Relaxed crystal structures

Ca16CoSi7O32 (P1), relaxed in r2SCAN:
{"group": "P1", "cell": {"a": 8.735, "b": 10.39, "c": 8.723, "alpha": 73.39, "beta": 101.48, "gamma": 73.35}, "sites": [["Ca", "1a", 0.5074, 0.7015, 0.5097], ["Ca", "1a", 0.9972, 0.2944, 0.9933], ["Ca", "1a", 0.2368, 0.7991, 0.7438], ["Ca", "1a", 0.2545, 0.1985, 0.7555], ["Ca", "1a", 0.3192, 0.4307, 0.9734], ["Ca", "1a", 0.1797, 0.5682, 0.522], ["Ca", "1a", 0.777, 0.0633, 0.9336], ["Ca", "1a", 0.7273, 0.9289, 0.5695], ["Ca", "1a", 0.0077, 0.6997, 0.0092], ["Ca", "1a", 0.4929, 0.2959, 0.4909], ["Ca", "1a", 0.741, 0.7971, 0.2427], ["Ca", "1a", 0.7622, 0.1975, 0.2613], ["Ca", "1a", 0.8237, 0.4312, 0.4675], ["Ca", "1a", 0.6823, 0.5683, 0.0248], ["Ca", "1a", 0.2766, 0.0662, 0.4322], ["Ca", "1a", 0.2281, 0.9289, 0.0708], ["Co", "1a", 0.5684, 0.415, 0.7866], ["Si", "1a", 0.9335, 0.579, 0.7149], ["Si", "1a", 0.4676, 0.0793, 0.1853], ["Si", "1a", 0.0371, 0.9153, 0.3175], ["Si", "1a", 0.0671, 0.4158, 0.2816], ["Si", "1a", 0.4353, 0.5797, 0.2157], ["Si", "1a", 0.9658, 0.0808, 0.6853], ["Si", "1a", 0.5346, 0.9174, 0.8149], ["O", "1a", 0.9931, 0.8594, 0.1614], ["O", "1a", 0.5107, 0.1348, 0.342], ["O", "1a", 0.0895, 0.6348, 0.7593], ["O", "1a", 0.3925, 0.3619, 0.736], ["O", "1a", 0.5524, 0.0727, 0.7247], ["O", "1a", 0.9478, 0.9256, 0.7765], ["O", "1a", 0.0242, 0.4252, 0.6943], ["O", "1a", 0.4666, 0.5828, 0.8081], ["O", "1a", 0.8839, 0.9402, 0.3958], ["O", "1a", 0.6211, 0.0544, 0.1078], ["O", "1a", 0.3592, 0.5548, 0.3709], ["O", "1a", 0.1438, 0.4402, 0.1276], ["O", "1a", 0.7899, 0.692, 0.5386], ["O", "1a", 0.7282, 0.2899, 0.9746], ["O", "1a", 0.2119, 0.8028, 0.4634], ["O", "1a", 0.2921, 0.1902, 0.0399], ["O", "1a", 0.494, 0.8631, 0.6568], ["O", "1a", 0.0111, 0.134, 0.8432], ["O", "1a", 0.5914, 0.6364, 0.2553], ["O", "1a", 0.9104, 0.3604, 0.2403], ["O", "1a", 0.0601, 0.0677, 0.2266], ["O", "1a", 0.4492, 0.9246, 0.2776], ["O", "1a", 0.527, 0.4256, 0.1957], ["O", "1a", 0.9743, 0.5705, 0.3003], ["O", "1a", 0.3811, 0.9383, 0.893], ["O", "1a", 0.1179, 0.0587, 0.6052], ["O", "1a", 0.8538, 0.5548, 0.8672], ["O", "1a", 0.6476, 0.4445, 0.6175], ["O", "1a", 0.2873, 0.692, 0.0423], ["O", "1a", 0.2113, 0.3039, 0.457], ["O", "1a", 0.7112, 0.8065, 0.9597], ["O", "1a", 0.7899, 0.1924, 0.5413]]}

Ca16RuSi7O32 (P1), relaxed in r2SCAN:
{"group": "P1", "cell": {"a": 8.67, "b": 10.436, "c": 8.787, "alpha": 73.54, "beta": 101.6, "gamma": 73.36}, "sites": [["Ca", "1a", 0.5074, 0.7015, 0.5097], ["Ca", "1a", 1.0148, 0.2762, 1.0282], ["Ca", "1a", 0.2387, 0.7943, 0.7612], ["Ca", "1a", 0.2765, 0.1938, 0.778], ["Ca", "1a", 0.3213, 0.4254, 0.9809], ["Ca", "1a", 0.1937, 0.5526, 0.5458], ["Ca", "1a", 0.7811, 0.0545, 0.9504], ["Ca", "1a", 0.7467, 0.9138, 0.5956], ["Ca", "1a", 0.0247, 0.6956, 0.0384], ["Ca", "1a", 0.5055, 0.292, 0.5177], ["Ca", "1a", 0.7501, 0.7882, 0.2614], ["Ca", "1a", 0.7697, 0.1886, 0.2842], ["Ca", "1a", 0.8346, 0.4242, 0.482], ["Ca", "1a", 0.6873, 0.5653, 0.0467], ["Ca", "1a", 0.2925, 0.0617, 0.4569], ["Ca", "1a", 0.2353, 0.9245, 0.0842], ["Ru", "1a", 0.6116, 0.4211, 0.8134], ["Si", "1a", 0.9251, 0.565, 0.7316], ["Si", "1a", 0.4791, 0.0696, 0.2066], ["Si", "1a", 0.0485, 0.9061, 0.3399], ["Si", "1a", 0.0725, 0.4114, 0.2963], ["Si", "1a", 0.4396, 0.5724, 0.2284], ["Si", "1a", 0.9786, 0.0784, 0.7059], ["Si", "1a", 0.5438, 0.9054, 0.8305], ["O", "1a", 1.0017, 0.8561, 0.1801], ["O", "1a", 0.526, 0.1232, 0.3631], ["O", "1a", 0.0603, 0.6335, 0.7988], ["O", "1a", 0.4131, 0.3586, 0.7578], ["O", "1a", 0.5593, 0.061, 0.7408], ["O", "1a", 0.9616, 0.9239, 0.798], ["O", "1a", 0.0399, 0.423, 0.704], ["O", "1a", 0.4557, 0.5744, 0.8356], ["O", "1a", 0.8933, 0.9326, 0.4164], ["O", "1a", 0.632, 0.0381, 0.1286], ["O", "1a", 0.3531, 0.5515, 0.3744], ["O", "1a", 0.1349, 0.438, 0.1335], ["O", "1a", 0.7902, 0.6828, 0.5537], ["O", "1a", 0.7506, 0.2631, 1.0027], ["O", "1a", 0.2181, 0.7872, 0.4881], ["O", "1a", 0.305, 0.1829, 0.0605], ["O", "1a", 0.5022, 0.8512, 0.6741], ["O", "1a", 0.0237, 0.1322, 0.862], ["O", "1a", 0.5966, 0.6292, 0.2719], ["O", "1a", 0.9156, 0.3537, 0.2607], ["O", "1a", 0.0788, 0.0553, 0.2564], ["O", "1a", 0.4542, 0.9179, 0.2947], ["O", "1a", 0.5324, 0.4199, 0.2073], ["O", "1a", 0.9796, 0.5653, 0.3153], ["O", "1a", 0.3935, 0.9268, 0.9129], ["O", "1a", 0.1318, 0.0543, 0.6264], ["O", "1a", 0.8223, 0.5134, 0.8611], ["O", "1a", 0.6425, 0.4411, 0.6112], ["O", "1a", 0.2959, 0.6881, 0.0548], ["O", "1a", 0.2211, 0.3021, 0.4692], ["O", "1a", 0.7244, 0.7934, 0.9716], ["O", "1a", 0.8019, 0.1875, 0.5613]]}

Ca16SnSi7O32 (P1), no spin, relaxed in r2SCAN:
{"group": "P1", "cell": {"a": 8.712, "b": 10.432, "c": 8.831, "alpha": 73.45, "beta": 101.52, "gamma": 73.49}, "sites": [["Ca", "1a", 0.5074, 0.7015, 0.5097], ["Ca", "1a", 1.015, 0.2724, 1.0307], ["Ca", "1a", 0.2455, 0.7893, 0.7672], ["Ca", "1a", 0.2683, 0.1934, 0.7776], ["Ca", "1a", 0.3171, 0.4296, 0.9895], ["Ca", "1a", 0.1807, 0.554, 0.5396], ["Ca", "1a", 0.7877, 0.0429, 0.958], ["Ca", "1a", 0.745, 0.9161, 0.5954], ["Ca", "1a", 0.0224, 0.6935, 0.0379], ["Ca", "1a", 0.5009, 0.292, 0.505], ["Ca", "1a", 0.7485, 0.7886, 0.2663], ["Ca", "1a", 0.7693, 0.1848, 0.2844], ["Ca", "1a", 0.8303, 0.4185, 0.4838], ["Ca", "1a", 0.6936, 0.5688, 0.0561], ["Ca", "1a", 0.2906, 0.0594, 0.4591], ["Ca", "1a", 0.2369, 0.9206, 0.0864], ["Sn", "1a", 0.5993, 0.4108, 0.8138], ["Si", "1a", 0.9254, 0.5641, 0.7338], ["Si", "1a", 0.4766, 0.0693, 0.2067], ["Si", "1a", 0.0509, 0.9023, 0.344], ["Si", "1a", 0.0688, 0.4082, 0.2979], ["Si", "1a", 0.4364, 0.5723, 0.2328], ["Si", "1a", 0.9784, 0.0734, 0.7083], ["Si", "1a", 0.5426, 0.9085, 0.8308], ["O", "1a", 1.0047, 0.8497, 0.1868], ["O", "1a", 0.5227, 0.1225, 0.3631], ["O", "1a", 0.0683, 0.6268, 0.7994], ["O", "1a", 0.3942, 0.3624, 0.7579], ["O", "1a", 0.557, 0.0653, 0.7438], ["O", "1a", 0.9619, 0.9186, 0.8016], ["O", "1a", 0.0302, 0.4223, 0.7001], ["O", "1a", 0.4723, 0.5756, 0.8587], ["O", "1a", 0.8936, 0.9307, 0.4166], ["O", "1a", 0.6305, 0.0376, 0.1313], ["O", "1a", 0.3465, 0.5524, 0.3756], ["O", "1a", 0.1336, 0.4353, 0.1376], ["O", "1a", 0.7905, 0.6855, 0.5584], ["O", "1a", 0.7572, 0.2523, 1.0081], ["O", "1a", 0.2186, 0.7841, 0.4936], ["O", "1a", 0.304, 0.1831, 0.0613], ["O", "1a", 0.5039, 0.8547, 0.6742], ["O", "1a", 0.025, 0.1275, 0.8633], ["O", "1a", 0.5909, 0.6321, 0.2715], ["O", "1a", 0.915, 0.3482, 0.2627], ["O", "1a", 0.0832, 0.0501, 0.2591], ["O", "1a", 0.4525, 0.9171, 0.2946], ["O", "1a", 0.5309, 0.4159, 0.2208], ["O", "1a", 0.971, 0.5634, 0.312], ["O", "1a", 0.3924, 0.9254, 0.9126], ["O", "1a", 0.1302, 0.051, 0.6281], ["O", "1a", 0.8281, 0.516, 0.8684], ["O", "1a", 0.6392, 0.4465, 0.6041], ["O", "1a", 0.2922, 0.6847, 0.0591], ["O", "1a", 0.2173, 0.3016, 0.47], ["O", "1a", 0.7229, 0.7991, 0.973], ["O", "1a", 0.8013, 0.1802, 0.5648]]}

Ca16FeSi7O32 (P1), relaxed in r2SCAN:
{"group": "P1", "cell": {"a": 8.755, "b": 10.33, "c": 8.741, "alpha": 73.08, "beta": 101.48, "gamma": 73.81}, "sites": [["Ca", "1a", 0.5074, 0.7015, 0.5097], ["Ca", "1a", 1.0012, 0.2962, 0.9977], ["Ca", "1a", 0.2411, 0.7975, 0.7522], ["Ca", "1a", 0.2555, 0.2005, 0.759], ["Ca", "1a", 0.3161, 0.4352, 0.9795], ["Ca", "1a", 0.1758, 0.574, 0.5231], ["Ca", "1a", 0.7798, 0.0668, 0.9375], ["Ca", "1a", 0.7296, 0.9305, 0.5755], ["Ca", "1a", 0.0064, 0.7007, 0.0143], ["Ca", "1a", 0.4941, 0.2972, 0.4964], ["Ca", "1a", 0.7427, 0.7981, 0.2476], ["Ca", "1a", 0.7617, 0.1986, 0.2654], ["Ca", "1a", 0.8234, 0.4285, 0.4772], ["Ca", "1a", 0.6862, 0.5636, 0.0339], ["Ca", "1a", 0.279, 0.0648, 0.4385], ["Ca", "1a", 0.2284, 0.9299, 0.0744], ["Fe", "1a", 0.5658, 0.4143, 0.7939], ["Si", "1a", 0.9329, 0.5807, 0.7193], ["Si", "1a", 0.4694, 0.0802, 0.1896], ["Si", "1a", 0.0386, 0.9175, 0.3223], ["Si", "1a", 0.0668, 0.4154, 0.2894], ["Si", "1a", 0.4359, 0.5807, 0.2225], ["Si", "1a", 0.9689, 0.0786, 0.6907], ["Si", "1a", 0.5367, 0.9172, 0.8215], ["O", "1a", 0.9952, 0.8609, 0.1668], ["O", "1a", 0.5111, 0.1332, 0.3482], ["O", "1a", 0.0876, 0.6382, 0.7617], ["O", "1a", 0.3852, 0.3739, 0.7299], ["O", "1a", 0.5548, 0.0738, 0.7307], ["O", "1a", 0.9508, 0.9231, 0.7849], ["O", "1a", 0.0233, 0.4257, 0.7011], ["O", "1a", 0.4652, 0.5732, 0.8313], ["O", "1a", 0.8858, 0.9389, 0.4005], ["O", "1a", 0.6232, 0.0594, 0.1124], ["O", "1a", 0.3605, 0.5611, 0.378], ["O", "1a", 0.1405, 0.4397, 0.1331], ["O", "1a", 0.7882, 0.6908, 0.5428], ["O", "1a", 0.7337, 0.3017, 0.9791], ["O", "1a", 0.2138, 0.8072, 0.4684], ["O", "1a", 0.2954, 0.1914, 0.0434], ["O", "1a", 0.4965, 0.8605, 0.6652], ["O", "1a", 0.0124, 0.1348, 0.8464], ["O", "1a", 0.5941, 0.6354, 0.2624], ["O", "1a", 0.9097, 0.3598, 0.2526], ["O", "1a", 0.0606, 0.0713, 0.2303], ["O", "1a", 0.4508, 0.9236, 0.2798], ["O", "1a", 0.5247, 0.4239, 0.2073], ["O", "1a", 0.9757, 0.5716, 0.3057], ["O", "1a", 0.3832, 0.9389, 0.8986], ["O", "1a", 0.1217, 0.0569, 0.6126], ["O", "1a", 0.8533, 0.5579, 0.8714], ["O", "1a", 0.65, 0.4221, 0.6305], ["O", "1a", 0.2877, 0.6916, 0.0492], ["O", "1a", 0.2129, 0.3036, 0.4626], ["O", "1a", 0.712, 0.8072, 0.9668], ["O", "1a", 0.7935, 0.1858, 0.5453]]}

Ca16CoSi7O32 (P1), relaxed in r2SCAN0:
{"group": "P1", "cell": {"a": 8.698, "b": 10.352, "c": 8.689, "alpha": 73.4, "beta": 101.48, "gamma": 73.36}, "sites": [["Ca", "1a", 0.5074, 0.7015, 0.5097], ["Ca", "1a", 0.9975, 0.2938, 0.9942], ["Ca", "1a", 0.2379, 0.7982, 0.7449], ["Ca", "1a", 0.2553, 0.1982, 0.7565], ["Ca", "1a", 0.319, 0.4304, 0.9747], ["Ca", "1a", 0.1796, 0.5677, 0.523], ["Ca", "1a", 0.7776, 0.0622, 0.9348], ["Ca", "1a", 0.7276, 0.9286, 0.5704], ["Ca", "1a", 0.008, 0.6991, 0.01], ["Ca", "1a", 0.493, 0.2955, 0.491], ["Ca", "1a", 0.7415, 0.7964, 0.244], ["Ca", "1a", 0.7623, 0.1971, 0.2618], ["Ca", "1a", 0.8238, 0.4303, 0.4692], ["Ca", "1a", 0.683, 0.568, 0.0266], ["Ca", "1a", 0.2768, 0.0656, 0.4331], ["Ca", "1a", 0.2281, 0.9285, 0.0713], ["Co", "1a", 0.569, 0.4145, 0.7873], ["Si", "1a", 0.9338, 0.5786, 0.7161], ["Si", "1a", 0.4678, 0.0787, 0.1861], ["Si", "1a", 0.0373, 0.9148, 0.3183], ["Si", "1a", 0.0671, 0.4153, 0.2829], ["Si", "1a", 0.4353, 0.5792, 0.2168], ["Si", "1a", 0.9663, 0.08, 0.6862], ["Si", "1a", 0.535, 0.9169, 0.8157], ["O", "1a", 0.9939, 0.8586, 0.1629], ["O", "1a", 0.5104, 0.1343, 0.3422], ["O", "1a", 0.0893, 0.6344, 0.7601], ["O", "1a", 0.3945, 0.3614, 0.7376], ["O", "1a", 0.5526, 0.0717, 0.7254], ["O", "1a", 0.9486, 0.9253, 0.7777], ["O", "1a", 0.0247, 0.4253, 0.6957], ["O", "1a", 0.4682, 0.5807, 0.8091], ["O", "1a", 0.8843, 0.9393, 0.3962], ["O", "1a", 0.621, 0.0538, 0.109], ["O", "1a", 0.3586, 0.555, 0.3709], ["O", "1a", 0.1438, 0.4393, 0.1293], ["O", "1a", 0.7905, 0.691, 0.5402], ["O", "1a", 0.7272, 0.2905, 0.9743], ["O", "1a", 0.2118, 0.8031, 0.4639], ["O", "1a", 0.2927, 0.1892, 0.0411], ["O", "1a", 0.4946, 0.8625, 0.6583], ["O", "1a", 0.011, 0.1337, 0.8433], ["O", "1a", 0.591, 0.6359, 0.2565], ["O", "1a", 0.911, 0.3597, 0.2418], ["O", "1a", 0.0596, 0.0669, 0.2272], ["O", "1a", 0.4492, 0.9246, 0.2783], ["O", "1a", 0.5273, 0.4254, 0.1975], ["O", "1a", 0.9741, 0.5696, 0.301], ["O", "1a", 0.3818, 0.9377, 0.8935], ["O", "1a", 0.1182, 0.058, 0.6065], ["O", "1a", 0.8545, 0.5545, 0.8682], ["O", "1a", 0.6474, 0.4435, 0.6195], ["O", "1a", 0.2884, 0.6907, 0.0432], ["O", "1a", 0.211, 0.3041, 0.4579], ["O", "1a", 0.7111, 0.8066, 0.9602], ["O", "1a", 0.7907, 0.1908, 0.5425]]}

Ca16FeSi7O32 (P1), relaxed in r2SCAN0:
{"group": "P1", "cell": {"a": 8.718, "b": 10.293, "c": 8.707, "alpha": 73.11, "beta": 101.48, "gamma": 73.84}, "sites": [["Ca", "1a", 0.5074, 0.7015, 0.5097], ["Ca", "1a", 1.0017, 0.2949, 0.9989], ["Ca", "1a", 0.2424, 0.796, 0.7535], ["Ca", "1a", 0.2564, 0.1996, 0.7601], ["Ca", "1a", 0.3162, 0.4346, 0.9807], ["Ca", "1a", 0.1762, 0.5726, 0.5245], ["Ca", "1a", 0.7811, 0.0648, 0.939], ["Ca", "1a", 0.7303, 0.9297, 0.5765], ["Ca", "1a", 0.007, 0.6997, 0.0153], ["Ca", "1a", 0.4945, 0.2961, 0.497], ["Ca", "1a", 0.7434, 0.7971, 0.2489], ["Ca", "1a", 0.7623, 0.1974, 0.2661], ["Ca", "1a", 0.8237, 0.4271, 0.4785], ["Ca", "1a", 0.6869, 0.5632, 0.0356], ["Ca", "1a", 0.2795, 0.0639, 0.4395], ["Ca", "1a", 0.2287, 0.9288, 0.0751], ["Fe", "1a", 0.5669, 0.4132, 0.795], ["Si", "1a", 0.9332, 0.5796, 0.7205], ["Si", "1a", 0.4698, 0.0792, 0.1904], ["Si", "1a", 0.0393, 0.9163, 0.3235], ["Si", "1a", 0.0669, 0.4145, 0.2905], ["Si", "1a", 0.4363, 0.5796, 0.2238], ["Si", "1a", 0.9698, 0.0774, 0.6917], ["Si", "1a", 0.5373, 0.9164, 0.8222], ["O", "1a", 0.9965, 0.8595, 0.1686], ["O", "1a", 0.5114, 0.1322, 0.3485], ["O", "1a", 0.0874, 0.6372, 0.7628], ["O", "1a", 0.3871, 0.3728, 0.7317], ["O", "1a", 0.5552, 0.0725, 0.7317], ["O", "1a", 0.9519, 0.9224, 0.7862], ["O", "1a", 0.0238, 0.4253, 0.7021], ["O", "1a", 0.4667, 0.5715, 0.8326], ["O", "1a", 0.8866, 0.9376, 0.401], ["O", "1a", 0.6233, 0.0581, 0.1137], ["O", "1a", 0.3607, 0.5605, 0.3786], ["O", "1a", 0.1405, 0.4386, 0.1346], ["O", "1a", 0.7891, 0.6894, 0.5444], ["O", "1a", 0.7339, 0.2999, 0.9793], ["O", "1a", 0.2139, 0.8064, 0.4693], ["O", "1a", 0.2963, 0.1901, 0.0447], ["O", "1a", 0.4975, 0.8599, 0.6662], ["O", "1a", 0.013, 0.1338, 0.8467], ["O", "1a", 0.5939, 0.6345, 0.2634], ["O", "1a", 0.9105, 0.3587, 0.2538], ["O", "1a", 0.0611, 0.0696, 0.2315], ["O", "1a", 0.451, 0.9232, 0.2805], ["O", "1a", 0.5253, 0.4232, 0.2091], ["O", "1a", 0.9757, 0.5702, 0.3065], ["O", "1a", 0.3842, 0.9376, 0.8992], ["O", "1a", 0.1222, 0.0557, 0.6139], ["O", "1a", 0.8538, 0.5567, 0.8722], ["O", "1a", 0.6498, 0.4211, 0.6319], ["O", "1a", 0.2889, 0.6898, 0.0506], ["O", "1a", 0.2126, 0.3034, 0.4633], ["O", "1a", 0.7123, 0.807, 0.9672], ["O", "1a", 0.7947, 0.184, 0.5467]]}

Ca16MnSi7O32 (P1), relaxed in r2SCAN:
{"group": "P1", "cell": {"a": 8.762, "b": 10.371, "c": 8.7, "alpha": 73.26, "beta": 101.7, "gamma": 73.77}, "sites": [["Ca", "1a", 0.5074, 0.7015, 0.5097], ["Ca", "1a", 0.9976, 0.2974, 0.9893], ["Ca", "1a", 0.2361, 0.8016, 0.7429], ["Ca", "1a", 0.2552, 0.2017, 0.7552], ["Ca", "1a", 0.3112, 0.4378, 0.9714], ["Ca", "1a", 0.1787, 0.5732, 0.5214], ["Ca", "1a", 0.7795, 0.0641, 0.9314], ["Ca", "1a", 0.7278, 0.9311, 0.5681], ["Ca", "1a", 0.0058, 0.703, 0.0083], ["Ca", "1a", 0.4942, 0.2974, 0.4883], ["Ca", "1a", 0.7408, 0.8001, 0.2423], ["Ca", "1a", 0.762, 0.2001, 0.2567], ["Ca", "1a", 0.8229, 0.4323, 0.4711], ["Ca", "1a", 0.68, 0.5727, 0.0235], ["Ca", "1a", 0.278, 0.068, 0.431], ["Ca", "1a", 0.2277, 0.932, 0.0694], ["Mn", "1a", 0.5666, 0.4152, 0.7896], ["Si", "1a", 0.9305, 0.5835, 0.7142], ["Si", "1a", 0.4683, 0.0816, 0.1838], ["Si", "1a", 0.0375, 0.9184, 0.3162], ["Si", "1a", 0.0644, 0.4185, 0.2823], ["Si", "1a", 0.4355, 0.5816, 0.216], ["Si", "1a", 0.9672, 0.0827, 0.6823], ["Si", "1a", 0.5338, 0.9209, 0.8138], ["O", "1a", 0.9938, 0.8619, 0.16], ["O", "1a", 0.5118, 0.1362, 0.3418], ["O", "1a", 0.0834, 0.6426, 0.7581], ["O", "1a", 0.3868, 0.3727, 0.7394], ["O", "1a", 0.5502, 0.0773, 0.7224], ["O", "1a", 0.947, 0.9286, 0.7762], ["O", "1a", 0.0243, 0.4296, 0.6965], ["O", "1a", 0.4582, 0.5817, 0.8055], ["O", "1a", 0.8846, 0.9417, 0.3941], ["O", "1a", 0.6208, 0.058, 0.1059], ["O", "1a", 0.3633, 0.5563, 0.3742], ["O", "1a", 0.1399, 0.4429, 0.1272], ["O", "1a", 0.7868, 0.6941, 0.5368], ["O", "1a", 0.7366, 0.2872, 0.9668], ["O", "1a", 0.212, 0.8062, 0.462], ["O", "1a", 0.2929, 0.1926, 0.0393], ["O", "1a", 0.4945, 0.8642, 0.6572], ["O", "1a", 0.0159, 0.1366, 0.8393], ["O", "1a", 0.5925, 0.6374, 0.2555], ["O", "1a", 0.9068, 0.3641, 0.2408], ["O", "1a", 0.0609, 0.0709, 0.2249], ["O", "1a", 0.4499, 0.9262, 0.2763], ["O", "1a", 0.5244, 0.4278, 0.1945], ["O", "1a", 0.9742, 0.5734, 0.3007], ["O", "1a", 0.3812, 0.9408, 0.8919], ["O", "1a", 0.1183, 0.0591, 0.6021], ["O", "1a", 0.8502, 0.5597, 0.8663], ["O", "1a", 0.6574, 0.4355, 0.6313], ["O", "1a", 0.2869, 0.6937, 0.0427], ["O", "1a", 0.2105, 0.3071, 0.4574], ["O", "1a", 0.7102, 0.8111, 0.959], ["O", "1a", 0.7913, 0.1931, 0.5381]]}

Ca16CrSi7O32 (P1), relaxed in r2SCAN:
{"group": "P1", "cell": {"a": 8.727, "b": 10.386, "c": 8.729, "alpha": 73.43, "beta": 101.51, "gamma": 73.44}, "sites": [["Ca", "1a", 0.5074, 0.7015, 0.5097], ["Ca", "1a", 1.0003, 0.292, 0.9988], ["Ca", "1a", 0.2396, 0.7963, 0.7475], ["Ca", "1a", 0.2588, 0.1983, 0.7595], ["Ca", "1a", 0.318, 0.4316, 0.9756], ["Ca", "1a", 0.1804, 0.5662, 0.5269], ["Ca", "1a", 0.7799, 0.0586, 0.9379], ["Ca", "1a", 0.7299, 0.9276, 0.5735], ["Ca", "1a", 0.0099, 0.6982, 0.0133], ["Ca", "1a", 0.4941, 0.2955, 0.4924], ["Ca", "1a", 0.7426, 0.7954, 0.2469], ["Ca", "1a", 0.7634, 0.1957, 0.2641], ["Ca", "1a", 0.8239, 0.4291, 0.472], ["Ca", "1a", 0.6823, 0.5682, 0.0293], ["Ca", "1a", 0.2786, 0.0647, 0.4364], ["Ca", "1a", 0.2291, 0.9278, 0.0728], ["Cr", "1a", 0.5751, 0.4125, 0.7904], ["Si", "1a", 0.9323, 0.5774, 0.7184], ["Si", "1a", 0.4691, 0.0779, 0.1886], ["Si", "1a", 0.0389, 0.9136, 0.3212], ["Si", "1a", 0.0671, 0.4148, 0.2855], ["Si", "1a", 0.4352, 0.5784, 0.2189], ["Si", "1a", 0.9685, 0.0792, 0.689], ["Si", "1a", 0.5361, 0.9158, 0.8179], ["O", "1a", 0.9956, 0.8575, 0.1651], ["O", "1a", 0.5128, 0.1328, 0.3456], ["O", "1a", 0.0862, 0.6351, 0.7651], ["O", "1a", 0.3966, 0.3632, 0.7414], ["O", "1a", 0.5538, 0.0712, 0.7274], ["O", "1a", 0.9501, 0.9244, 0.7812], ["O", "1a", 0.026, 0.4249, 0.6965], ["O", "1a", 0.4675, 0.5764, 0.8135], ["O", "1a", 0.8851, 0.9381, 0.3988], ["O", "1a", 0.6228, 0.0519, 0.1114], ["O", "1a", 0.3558, 0.5551, 0.3713], ["O", "1a", 0.1424, 0.4392, 0.1304], ["O", "1a", 0.7896, 0.6909, 0.542], ["O", "1a", 0.7302, 0.2869, 0.9758], ["O", "1a", 0.2131, 0.8013, 0.4675], ["O", "1a", 0.2941, 0.1894, 0.0433], ["O", "1a", 0.4953, 0.8607, 0.6608], ["O", "1a", 0.0134, 0.1333, 0.8462], ["O", "1a", 0.5913, 0.6354, 0.2596], ["O", "1a", 0.9105, 0.3589, 0.2446], ["O", "1a", 0.0614, 0.0663, 0.2305], ["O", "1a", 0.4491, 0.9237, 0.2803], ["O", "1a", 0.5278, 0.4238, 0.2002], ["O", "1a", 0.974, 0.5694, 0.3038], ["O", "1a", 0.3833, 0.9367, 0.8968], ["O", "1a", 0.1209, 0.0563, 0.6094], ["O", "1a", 0.8506, 0.5497, 0.869], ["O", "1a", 0.6451, 0.4428, 0.6185], ["O", "1a", 0.2892, 0.69, 0.044], ["O", "1a", 0.2124, 0.3035, 0.4604], ["O", "1a", 0.7132, 0.8054, 0.9625], ["O", "1a", 0.7925, 0.1896, 0.5445]]}

Ca16NiSi7O32 (P1), relaxed in r2SCAN:
{"group": "P1", "cell": {"a": 8.744, "b": 10.38, "c": 8.723, "alpha": 73.36, "beta": 101.55, "gamma": 73.45}, "sites": [["Ca", "1a", 0.5074, 0.7015, 0.5097], ["Ca", "1a", 0.9972, 0.2946, 0.991], ["Ca", "1a", 0.236, 0.7987, 0.7419], ["Ca", "1a", 0.2534, 0.1978, 0.7532], ["Ca", "1a", 0.3193, 0.4299, 0.9713], ["Ca", "1a", 0.1807, 0.5683, 0.5205], ["Ca", "1a", 0.7759, 0.0659, 0.9314], ["Ca", "1a", 0.7272, 0.9288, 0.5671], ["Ca", "1a", 0.0061, 0.6995, 0.0063], ["Ca", "1a", 0.4937, 0.2936, 0.4893], ["Ca", "1a", 0.7411, 0.7963, 0.2399], ["Ca", "1a", 0.7615, 0.197, 0.2573], ["Ca", "1a", 0.8228, 0.4303, 0.4636], ["Ca", "1a", 0.682, 0.5648, 0.0208], ["Ca", "1a", 0.2758, 0.0654, 0.4297], ["Ca", "1a", 0.227, 0.9288, 0.0682], ["Ni", "1a", 0.5645, 0.415, 0.7831], ["Si", "1a", 0.9327, 0.5787, 0.7115], ["Si", "1a", 0.467, 0.0781, 0.1832], ["Si", "1a", 0.0363, 0.9152, 0.3147], ["Si", "1a", 0.0676, 0.4152, 0.2801], ["Si", "1a", 0.4371, 0.5789, 0.214], ["Si", "1a", 0.9656, 0.0795, 0.6827], ["Si", "1a", 0.5347, 0.9167, 0.8135], ["O", "1a", 0.9924, 0.8593, 0.1586], ["O", "1a", 0.5099, 0.1335, 0.3401], ["O", "1a", 0.0895, 0.6336, 0.7558], ["O", "1a", 0.3872, 0.3629, 0.7338], ["O", "1a", 0.5528, 0.0723, 0.7237], ["O", "1a", 0.9489, 0.9237, 0.7745], ["O", "1a", 0.0209, 0.4244, 0.6912], ["O", "1a", 0.4628, 0.583, 0.8051], ["O", "1a", 0.8836, 0.9393, 0.3933], ["O", "1a", 0.6204, 0.0542, 0.1058], ["O", "1a", 0.3641, 0.5543, 0.372], ["O", "1a", 0.1432, 0.4399, 0.1253], ["O", "1a", 0.7886, 0.692, 0.5357], ["O", "1a", 0.7299, 0.2923, 0.9711], ["O", "1a", 0.2115, 0.8036, 0.4605], ["O", "1a", 0.2914, 0.1886, 0.0381], ["O", "1a", 0.4937, 0.8632, 0.6547], ["O", "1a", 0.0096, 0.1339, 0.84], ["O", "1a", 0.5937, 0.6349, 0.2517], ["O", "1a", 0.9105, 0.3601, 0.2395], ["O", "1a", 0.0583, 0.0682, 0.2235], ["O", "1a", 0.4487, 0.9231, 0.2753], ["O", "1a", 0.5267, 0.4242, 0.1946], ["O", "1a", 0.9764, 0.5698, 0.2994], ["O", "1a", 0.381, 0.9375, 0.891], ["O", "1a", 0.118, 0.0581, 0.6034], ["O", "1a", 0.8533, 0.5552, 0.8638], ["O", "1a", 0.6414, 0.4415, 0.6105], ["O", "1a", 0.2867, 0.6909, 0.0424], ["O", "1a", 0.2124, 0.3026, 0.4548], ["O", "1a", 0.7107, 0.805, 0.9578], ["O", "1a", 0.7899, 0.1897, 0.538]]}
